Relaxed structures: AgTaO3/SrHfO3 on NdScO3(001)

Each layer is strained to the substrate's lattice, and an alloy is one ordered cell. In a superlattice, the layers' middles were held while the interfaces relaxed.

A superlattice of the two layers (Ag11Hf13O72Sr13Ta11), relaxed in r2SCAN:
120
Lattice="5.683 0 0 0 5.683 0 0 0 48.2272" pbc="T T T"
Hf 2.845 2.851 0.005
O 4.147 1.18 0.105
O 4.48 4.09 0.115
O 0.382 0.014 1.93
Ag 5.66 2.929 1.946
Ag 2.874 0.109 1.958
O 2.43 2.801 2.002
O 4.356 1.542 3.635
O 4.189 4.384 3.618
Ta 0.019 0.204 3.893
Ta 2.831 3.052 3.886
O 1.471 1.408 4.166
O 1.376 4.268 4.151
O 5.32 0.01 5.821
Ag 2.837 0.066 5.848
O 3.203 2.85 5.83
Ag 0.006 2.905 5.845
O 1.422 1.42 7.532
O 1.42 4.261 7.532
Ta 0 0 7.767
Ta 2.841 2.841 7.767
O 4.263 1.422 8.002
O 4.261 4.263 8.002
O 0.35 0 9.709
Ag 2.864 0 9.709
O 2.491 2.841 9.709
Ag 5.661 2.842 9.709
O 4.263 1.422 11.415
O 4.261 4.263 11.415
Ta 0 0 11.65
Ta 2.841 2.841 11.65
O 1.422 1.42 11.885
O 1.42 4.261 11.885
Ag 2.819 0 13.592
O 5.333 0 13.592
Ag 0.022 2.841 13.592
O 3.192 2.842 13.592
O 1.496 1.347 15.272
O 1.347 4.188 15.302
Ta 0.012 0.165 15.528
Ta 2.835 3.001 15.529
O 4.37 1.525 15.766
O 4.16 4.361 15.777
Ag 2.85 0.085 17.429
O 2.495 2.741 17.461
Ag 0.007 2.93 17.456
O 0.345 5.655 17.466
O 4.332 4.16 19.139
O 4.156 1.267 19.257
Ta 0.005 0.102 19.421
Ta 2.864 2.96 19.406
O 1.555 4.349 19.624
O 1.346 1.458 19.693
O 3.189 2.826 21.323
O 5.385 5.499 21.323
Sr 2.838 0.149 21.425
Ag 0.001 2.916 21.523
O 1.193 1.658 23.124
O 1.736 4.568 23.266
Hf 2.841 2.848 23.434
Hf 0.018 5.655 23.432
O 4.028 1.179 23.632
O 4.465 4.069 23.796
O 0.346 0.114 25.485
Sr 5.664 2.684 25.482
O 2.495 2.853 25.486
Sr 2.882 5.538 25.478
O 4.022 1.17 27.309
O 4.512 4.013 27.277
Hf 2.845 2.835 27.556
Hf 0.005 5.682 27.556
O 1.18 1.662 27.844
O 1.673 4.505 27.804
Sr 2.821 0.145 29.618
O 3.19 2.77 29.625
Sr 0.021 2.988 29.624
O 5.34 5.596 29.624
O 1.172 1.67 31.426
O 1.67 4.511 31.426
Hf 0 0 31.693
Hf 2.841 2.841 31.693
O 4.013 1.172 31.959
O 4.511 4.013 31.959
O 0.347 0.077 33.76
Sr 5.662 2.692 33.76
O 2.494 2.919 33.76
Sr 2.862 5.534 33.76
O 4.013 1.172 35.56
O 4.511 4.013 35.56
Hf 0 0 35.826
Hf 2.841 2.841 35.826
O 1.172 1.67 36.093
O 1.67 4.511 36.093
Sr 2.821 0.149 37.893
O 3.189 2.764 37.893
Sr 0.021 2.991 37.893
O 5.336 5.606 37.893
O 1.17 1.668 39.703
O 1.673 4.51 39.703
Hf 2.845 2.837 39.962
Hf 5.682 5.679 39.96
O 4.011 1.162 40.226
O 4.517 4.004 40.226
O 0.336 0.064 42.037
Sr 5.668 2.687 42.036
O 2.51 2.907 42.032
Sr 2.863 5.526 42.035
O 4.008 1.144 43.859
O 4.523 3.991 43.861
Hf 2.841 2.824 44.105
Hf 0.009 5.666 44.099
O 1.163 1.663 44.348
O 1.68 4.505 44.35
Sr 2.841 0.107 46.177
O 3.17 2.759 46.162
Sr 0.011 2.949 46.18
O 5.373 5.606 46.196
O 1.284 1.459 47.84
O 1.507 4.37 47.845
Ta 0.025 0.003 48.22
